Relaxed structures: P-3m1 CaMg2Sb2(0001) on P4mm BaTiO3(100)

5 cells of CaMg2Sb2(0001) on 6 of BaTiO3(100), with [1-100] along [001]; the film is strained by +2.6% and +0.2% in the plane and −0.8% along its normal. The learned potential PET-MAD placed the film on the substrate, for up to three pairs of terminations. DFT then relaxed up to 6 Å on each side of the interface, with the rest of the substrate held and the rest of the film rigid, and the same atoms of each slab alone.

The interface (30 Ba, 15 Ca, 30 Mg, 90 O, 30 Sb and 30 Ti atoms), relaxed in r2SCAN+rVV10:
225
Lattice="0 8.0758 0 -11.9285 -4.0379 0 0 0 53.76" pbc="T T F"
O -9.947 -2.07 6.939
O -9.947 1.968 6.939
O -5.971 1.968 6.939
O -1.995 1.968 6.939
O -5.971 6.006 6.939
O -1.995 6.006 6.939
Ba -11.919 -4.018 6.984
Ba -11.919 0.02 6.984
Ba -7.943 0.02 6.984
Ba -3.966 0.02 6.984
Ba -7.943 4.058 6.984
Ba -3.966 4.058 6.984
O -7.961 -2.058 8.85
Ti -9.925 -1.963 8.832
Ti -5.949 -1.963 8.832
O -9.943 -0.069 8.842
O -5.966 -0.069 8.842
O -1.99 -0.069 8.842
O -7.961 1.98 8.85
O -3.985 1.98 8.85
O -0.009 1.98 8.85
Ti -9.925 2.074 8.832
Ti -5.949 2.074 8.832
Ti -1.972 2.074 8.832
O -9.943 3.969 8.842
O -5.966 3.969 8.842
O -1.99 3.969 8.842
O -3.985 6.018 8.85
O -0.009 6.018 8.85
Ti -1.972 6.112 8.832
Ba -11.925 -4.024 10.889
O -9.943 -2.065 10.879
Ba -11.925 0.014 10.889
Ba -7.949 0.014 10.889
Ba -3.973 0.014 10.889
O -9.943 1.973 10.879
O -5.966 1.972 10.879
O -1.99 1.972 10.879
Ba -7.949 4.052 10.889
Ba -3.973 4.052 10.889
O -5.966 6.01 10.879
O -1.99 6.01 10.879
O -7.952 -2.063 12.85
Ti -9.94 -1.951 12.85
Ti -5.964 -1.951 12.85
O -9.94 -0.085 12.85
O -5.964 -0.085 12.85
O -1.988 -0.085 12.85
O -7.952 1.974 12.85
O -3.976 1.974 12.85
O 0 1.974 12.85
Ti -9.94 2.087 12.85
Ti -5.964 2.087 12.85
Ti -1.988 2.087 12.85
O -9.94 3.953 12.85
O -5.964 3.953 12.85
O -1.988 3.953 12.85
O -3.976 6.012 12.85
O 0 6.012 12.85
Ti -1.988 6.125 12.85
O -9.94 -2.063 14.838
Ba -7.952 0.013 14.838
Ba -3.976 0.013 14.838
Ba 0 0.013 14.838
O -9.94 1.974 14.838
O -5.964 1.974 14.838
O -1.988 1.974 14.838
Ba -7.952 4.051 14.838
Ba -3.976 4.051 14.838
Ba 0 4.051 14.838
O -5.964 6.012 14.838
O -1.988 6.012 14.838
O -7.952 -2.063 16.826
Ti -9.94 -1.951 16.826
Ti -5.964 -1.951 16.826
O -9.94 -0.085 16.826
O -5.964 -0.085 16.826
O -1.988 -0.085 16.826
O -7.952 1.974 16.826
O -3.976 1.974 16.826
O 0 1.974 16.826
Ti -9.94 2.087 16.826
Ti -5.964 2.087 16.826
Ti -1.988 2.087 16.826
O -9.94 3.953 16.826
O -5.964 3.953 16.826
O -1.988 3.953 16.826
O -3.976 6.012 16.826
O 0 6.012 16.826
Ti -1.988 6.125 16.826
O -9.94 -2.063 18.814
Ba -7.952 0.013 18.814
Ba -3.976 0.013 18.814
Ba 0 0.013 18.814
O -9.94 1.974 18.814
O -5.964 1.974 18.814
O -1.988 1.974 18.814
Ba -7.952 4.051 18.814
Ba -3.976 4.051 18.814
Ba 0 4.051 18.814
O -5.964 6.012 18.814
O -1.988 6.012 18.814
O -11.899 -2.073 20.786
O -7.921 -2.079 20.803
Ti -9.997 -1.951 20.776
Ti -6.038 -1.945 20.805
O -9.926 -0.09 20.806
O -5.963 -0.091 20.82
O -1.974 -0.094 20.815
O -11.888 1.97 20.815
O -7.93 1.971 20.807
O -3.949 1.957 20.802
Ti -9.963 2.092 20.784
Ti -5.994 2.088 20.796
Ti -2.034 2.085 20.762
O -9.929 3.938 20.813
O -5.951 3.939 20.806
O -1.984 3.947 20.797
O -3.932 6.018 20.804
Ti -2.049 6.135 20.785
O -9.918 -2.095 22.745
O -1.947 1.96 22.738
Ba -0.017 4.094 22.733
Ba -7.982 0.047 22.813
O -5.934 1.971 22.801
Ba -7.978 4.008 22.831
Ba -3.995 4.079 22.762
O -5.944 5.984 22.789
Ba -0.03 7.99 22.822
Ba -4.025 -0.026 22.858
O -9.883 1.982 22.876
O -1.989 6.018 22.869
O -11.911 -2.149 24.509
Ti -10.12 -1.956 24.623
O -8.022 -2.023 24.635
O -3.831 2.065 24.602
Ti -2.004 2.103 24.597
Ti -6.217 -1.964 24.75
Ti -5.907 2.139 24.755
O -6.001 -0.163 24.856
O -10.133 -0.143 24.855
O -11.847 1.921 24.922
Ti -10.012 2.082 24.866
O -1.737 3.908 24.869
O -5.876 3.96 24.851
O -3.96 5.803 24.913
Ti -2.143 6.101 24.86
O -2.077 -0.09 24.963
O -7.736 1.805 24.95
O -9.825 3.947 24.953
Mg -0.01 4.277 26.191
Mg -4.48 4.426 26.441
Mg -7.314 0.352 26.468
Mg -9.285 4.279 26.898
Mg -2.314 0.237 26.969
Sb -11.78 -2.318 27.642
Sb -4.801 1.713 27.571
Sb -6.903 -2.325 27.654
Sb -9.576 1.631 27.714
Sb -2.169 5.67 27.754
Ca -9.425 -1.004 29.432
Ca -4.681 -1.003 29.441
Ca -7.015 3.021 29.438
Ca -2.272 3.032 29.424
Ca -11.802 3.029 29.475
Sb -11.81 0.334 31.303
Sb -7.044 0.34 31.29
Sb -2.275 0.346 31.263
Sb -9.414 4.381 31.274
Sb -4.645 4.376 31.291
Mg -11.809 -2.371 32.18
Mg -7.037 -2.371 32.18
Mg -9.423 1.667 32.18
Mg -4.652 1.667 32.18
Mg -2.266 5.705 32.18
Mg -11.809 0.345 34.17
Mg -7.037 0.345 34.17
Mg -2.266 0.345 34.17
Mg -9.423 4.383 34.17
Mg -4.652 4.383 34.17
Sb -11.809 -2.365 35.08
Sb -7.038 -2.365 35.08
Sb -9.423 1.673 35.08
Sb -4.652 1.673 35.08
Sb -2.266 5.711 35.08
Ca -9.423 -1.013 36.916
Ca -4.652 -1.013 36.916
Ca -11.809 3.025 36.916
Ca -7.038 3.025 36.916
Ca -2.266 3.025 36.916
Sb -11.809 0.338 38.751
Sb -7.038 0.338 38.751
Sb -2.266 0.338 38.751
Sb -9.424 4.376 38.751
Sb -4.652 4.376 38.751
Mg -11.809 -2.371 39.66
Mg -7.037 -2.371 39.66
Mg -9.423 1.667 39.66
Mg -4.652 1.667 39.66
Mg -2.266 5.705 39.66
Mg -11.809 0.345 41.65
Mg -7.037 0.345 41.65
Mg -2.266 0.345 41.65
Mg -9.423 4.383 41.65
Mg -4.652 4.383 41.65
Sb -11.809 -2.365 42.56
Sb -7.038 -2.365 42.56
Sb -9.423 1.673 42.56
Sb -4.652 1.673 42.56
Sb -2.266 5.711 42.56
Ca -9.419 -1.021 44.359
Ca -4.647 -1.021 44.359
Ca -11.805 3.017 44.359
Ca -7.033 3.017 44.359
Ca -2.262 3.017 44.359
Sb -11.811 0.338 46.298
Sb -7.039 0.338 46.298
Sb -2.268 0.338 46.298
Sb -9.425 4.376 46.298
Sb -4.654 4.376 46.298
Mg -11.812 -2.375 46.852
Mg -7.041 -2.375 46.852
Mg -9.426 1.663 46.852
Mg -4.655 1.663 46.852
Mg -2.269 5.701 46.852

The strained slab of P-3m1 CaMg2Sb2(0001) alone (15 Ca, 30 Mg and 30 Sb atoms), relaxed in r2SCAN+rVV10:
75
Lattice="0 8.0758 0 -11.9285 -4.0379 0 0 0 33.6" pbc="T T F"
Mg -11.824 0.337 6.867
Mg -7.053 0.336 6.868
Mg -2.281 0.333 6.87
Mg -9.435 4.371 6.869
Mg -4.666 4.374 6.869
Sb -11.822 -2.376 7.416
Sb -7.05 -2.377 7.416
Sb -9.436 1.66 7.414
Sb -4.667 1.66 7.415
Sb -2.279 5.698 7.415
Ca -9.434 -1.018 9.356
Ca -4.664 -1.019 9.356
Ca -11.819 3.018 9.355
Ca -7.046 3.019 9.356
Ca -2.275 3.02 9.356
Sb -11.821 0.326 11.159
Sb -7.05 0.326 11.159
Sb -2.278 0.326 11.159
Sb -9.436 4.364 11.159
Sb -4.664 4.364 11.159
Mg -11.822 -2.384 12.061
Mg -7.05 -2.384 12.061
Mg -9.436 1.654 12.061
Mg -4.665 1.654 12.061
Mg -2.279 5.692 12.061
Mg -11.822 0.332 14.051
Mg -7.051 0.332 14.051
Mg -2.279 0.332 14.051
Mg -9.436 4.37 14.051
Mg -4.665 4.37 14.051
Sb -11.822 -2.378 14.961
Sb -7.051 -2.378 14.961
Sb -9.436 1.66 14.961
Sb -4.665 1.66 14.961
Sb -2.28 5.698 14.961
Ca -9.436 -1.026 16.797
Ca -4.665 -1.026 16.797
Ca -11.822 3.012 16.797
Ca -7.051 3.012 16.797
Ca -2.279 3.012 16.797
Sb -11.822 0.325 18.632
Sb -7.051 0.325 18.632
Sb -2.28 0.325 18.632
Sb -9.437 4.363 18.632
Sb -4.665 4.363 18.632
Mg -11.822 -2.384 19.541
Mg -7.05 -2.384 19.541
Mg -9.436 1.654 19.541
Mg -4.665 1.654 19.541
Mg -2.279 5.692 19.541
Mg -11.822 0.332 21.531
Mg -7.051 0.332 21.531
Mg -2.279 0.332 21.531
Mg -9.436 4.37 21.531
Mg -4.665 4.37 21.531
Sb -11.822 -2.378 22.441
Sb -7.051 -2.378 22.441
Sb -9.436 1.66 22.441
Sb -4.665 1.66 22.441
Sb -2.28 5.698 22.441
Ca -9.432 -1.034 24.24
Ca -4.661 -1.034 24.24
Ca -11.818 3.004 24.24
Ca -7.046 3.004 24.24
Ca -2.275 3.004 24.24
Sb -11.824 0.326 26.179
Sb -7.052 0.325 26.179
Sb -2.281 0.326 26.179
Sb -9.438 4.363 26.179
Sb -4.667 4.363 26.179
Mg -11.825 -2.388 26.733
Mg -7.054 -2.388 26.733
Mg -9.439 1.65 26.733
Mg -4.668 1.65 26.733
Mg -2.282 5.688 26.733

The interface (30 Ba, 15 Ca, 30 Mg, 90 O, 30 Sb and 30 Ti atoms), relaxed in r2SCAN+rVV10:
225
Lattice="0 8.0758 0 -11.9285 -4.0379 0 0 0 53.76" pbc="T T F"
O -11.832 -2.109 6.687
O -7.856 -2.109 6.687
O -9.893 -0.151 6.708
O -5.917 -0.151 6.708
O -1.941 -0.151 6.708
O -11.832 1.929 6.687
O -7.856 1.929 6.687
O -3.88 1.929 6.687
O -9.893 3.887 6.708
O -5.917 3.887 6.708
O -1.941 3.887 6.708
O -3.88 5.967 6.687
Ti -10.016 -1.942 6.819
Ti -6.04 -1.942 6.819
Ti -10.016 2.096 6.819
Ti -6.04 2.096 6.819
Ti -2.064 2.096 6.819
Ti -2.064 6.134 6.819
Ba -7.971 0.009 8.62
Ba -3.995 0.009 8.62
Ba -0.019 0.009 8.62
Ba -7.971 4.047 8.62
Ba -3.995 4.047 8.62
Ba -0.019 4.047 8.62
O -9.918 -2.072 8.699
O -9.918 1.966 8.699
O -5.942 1.966 8.699
O -1.965 1.966 8.699
O -5.942 6.004 8.699
O -1.965 6.004 8.699
O -11.88 -2.076 10.687
O -7.904 -2.076 10.687
Ti -10.009 -1.937 10.704
Ti -6.033 -1.937 10.704
O -9.921 -0.103 10.689
O -5.945 -0.103 10.689
O -1.969 -0.103 10.689
O -11.88 1.962 10.687
O -7.904 1.962 10.687
O -3.928 1.962 10.687
Ti -10.009 2.101 10.704
Ti -6.033 2.101 10.704
Ti -2.057 2.101 10.704
O -9.921 3.935 10.689
O -5.945 3.935 10.689
O -1.969 3.935 10.689
O -3.928 6 10.687
Ti -2.057 6.139 10.704
O -9.94 -2.063 12.672
Ba -7.952 0.013 12.672
Ba -3.976 0.013 12.672
Ba 0 0.013 12.672
O -9.94 1.974 12.672
O -5.964 1.974 12.672
O -1.988 1.974 12.672
Ba -7.952 4.051 12.672
Ba -3.976 4.051 12.672
Ba 0 4.051 12.672
O -5.964 6.012 12.672
O -1.988 6.012 12.672
O -7.952 -2.063 14.66
Ti -9.94 -1.951 14.66
Ti -5.964 -1.951 14.66
O -9.94 -0.085 14.66
O -5.964 -0.085 14.66
O -1.988 -0.085 14.66
O -7.952 1.974 14.66
O -3.976 1.974 14.66
O 0 1.974 14.66
Ti -9.94 2.087 14.66
Ti -5.964 2.087 14.66
Ti -1.988 2.087 14.66
O -9.94 3.953 14.66
O -5.964 3.953 14.66
O -1.988 3.953 14.66
O -3.976 6.012 14.66
O 0 6.012 14.66
Ti -1.988 6.125 14.66
O -9.94 -2.063 16.648
Ba -7.952 0.013 16.648
Ba -3.976 0.013 16.648
Ba 0 0.013 16.648
O -9.94 1.974 16.648
O -5.964 1.974 16.648
O -1.988 1.974 16.648
Ba -7.952 4.051 16.648
Ba -3.976 4.051 16.648
Ba 0 4.051 16.648
O -5.964 6.012 16.648
O -1.988 6.012 16.648
O -7.952 -2.063 18.637
Ti -9.94 -1.951 18.637
Ti -5.964 -1.951 18.637
O -9.94 -0.085 18.637
O -5.964 -0.085 18.637
O -1.988 -0.085 18.637
O -7.952 1.974 18.637
O -3.976 1.974 18.637
O 0 1.974 18.637
Ti -9.94 2.087 18.637
Ti -5.964 2.087 18.637
Ti -1.988 2.087 18.637
O -9.94 3.953 18.637
O -5.964 3.953 18.637
O -1.988 3.953 18.637
O -3.976 6.012 18.637
O 0 6.012 18.637
Ti -1.988 6.125 18.637
O -9.934 -2.067 20.647
Ba -11.926 0.017 20.612
Ba -7.956 0.025 20.599
Ba -3.984 0.014 20.611
Ba 0 0.012 20.615
O -9.951 1.972 20.563
O -5.948 1.971 20.564
O -1.967 1.974 20.643
Ba -7.955 4.048 20.602
Ba -3.981 4.053 20.614
O -5.966 6.009 20.647
O -2.002 6.014 20.642
O -7.949 2.02 22.529
Ti -9.945 -1.97 22.631
Ti -5.999 -1.97 22.633
O -9.917 -0.109 22.587
O -5.984 -0.108 22.586
O -3.949 2.001 22.574
Ti -9.927 2.115 22.63
Ti -6.012 2.113 22.626
Ti -2.038 2.089 22.646
O -9.935 4.012 22.638
O -5.964 4.011 22.632
O -0.011 6.04 22.576
Ti -1.969 6.13 22.647
O -11.918 -2.063 22.686
O -7.94 -2.081 22.708
O -1.988 -0.082 22.663
O -1.979 3.951 22.659
O -3.954 6.015 22.685
O -9.912 1.94 24.419
O -5.982 1.94 24.416
Ba -11.889 -4.013 24.548
Ba -11.863 0.011 24.461
Ba -4.049 0.013 24.464
Ba -7.957 0.059 24.525
Ba -4.028 4.058 24.53
O -9.96 -2.01 24.724
O -2.127 1.954 24.678
Ba -7.96 4.034 24.675
O -1.845 5.987 24.677
O -5.932 6.063 24.721
Mg -2.472 1.928 26.675
Mg -1.525 5.938 26.667
Mg -10.111 -1.937 26.775
Mg -5.771 -1.945 26.774
Sb -10.398 3.49 27.771
Sb -5.441 3.482 27.768
Sb -3.326 -0.517 27.856
Mg -7.923 2.202 27.918
Sb -0.621 3.515 27.851
Sb -7.935 -0.564 27.952
Ca -10.425 0.822 29.729
Ca -5.445 0.817 29.739
Ca -0.736 0.771 29.674
Ca -3.2 4.813 29.685
Ca -7.939 4.97 29.771
Sb -7.933 2.181 31.469
Sb -3.145 2.174 31.544
Sb -0.793 6.212 31.544
Sb -10.33 -1.858 31.558
Sb -5.539 -1.86 31.559
Mg -7.934 -0.534 32.446
Mg -3.162 -0.534 32.446
Mg -10.319 3.504 32.446
Mg -5.548 3.504 32.446
Mg -0.776 3.504 32.446
Mg -10.319 -1.856 34.436
Mg -5.548 -1.856 34.436
Mg -7.934 2.182 34.436
Mg -3.162 2.182 34.436
Mg -0.776 6.22 34.436
Sb -7.934 -0.527 35.346
Sb -3.162 -0.527 35.346
Sb -10.32 3.51 35.346
Sb -5.548 3.51 35.346
Sb -0.777 3.51 35.346
Ca -10.319 0.824 37.181
Ca -5.548 0.824 37.181
Ca -0.777 0.824 37.181
Ca -7.934 4.862 37.181
Ca -3.162 4.862 37.181
Sb -10.32 -1.862 39.017
Sb -5.548 -1.862 39.017
Sb -7.934 2.175 39.017
Sb -3.163 2.175 39.017
Sb -0.777 6.213 39.017
Mg -7.934 -0.534 39.926
Mg -3.162 -0.534 39.926
Mg -10.319 3.504 39.926
Mg -5.548 3.504 39.926
Mg -0.776 3.504 39.926
Mg -10.319 -1.856 41.916
Mg -5.548 -1.856 41.916
Mg -7.934 2.182 41.916
Mg -3.162 2.182 41.916
Mg -0.776 6.22 41.916
Sb -7.934 -0.527 42.826
Sb -3.162 -0.527 42.826
Sb -10.32 3.51 42.826
Sb -5.548 3.51 42.826
Sb -0.777 3.51 42.826
Ca -10.315 0.816 44.625
Ca -5.544 0.816 44.625
Ca -0.772 0.816 44.625
Ca -7.929 4.854 44.625
Ca -3.158 4.854 44.625
Sb -10.321 -1.862 46.564
Sb -5.55 -1.862 46.564
Sb -7.935 2.176 46.564
Sb -3.164 2.176 46.564
Sb -0.778 6.214 46.564
Mg -7.937 -0.537 47.118
Mg -3.165 -0.537 47.118
Mg -10.322 3.501 47.118
Mg -5.551 3.5 47.118
Mg -0.78 3.501 47.118
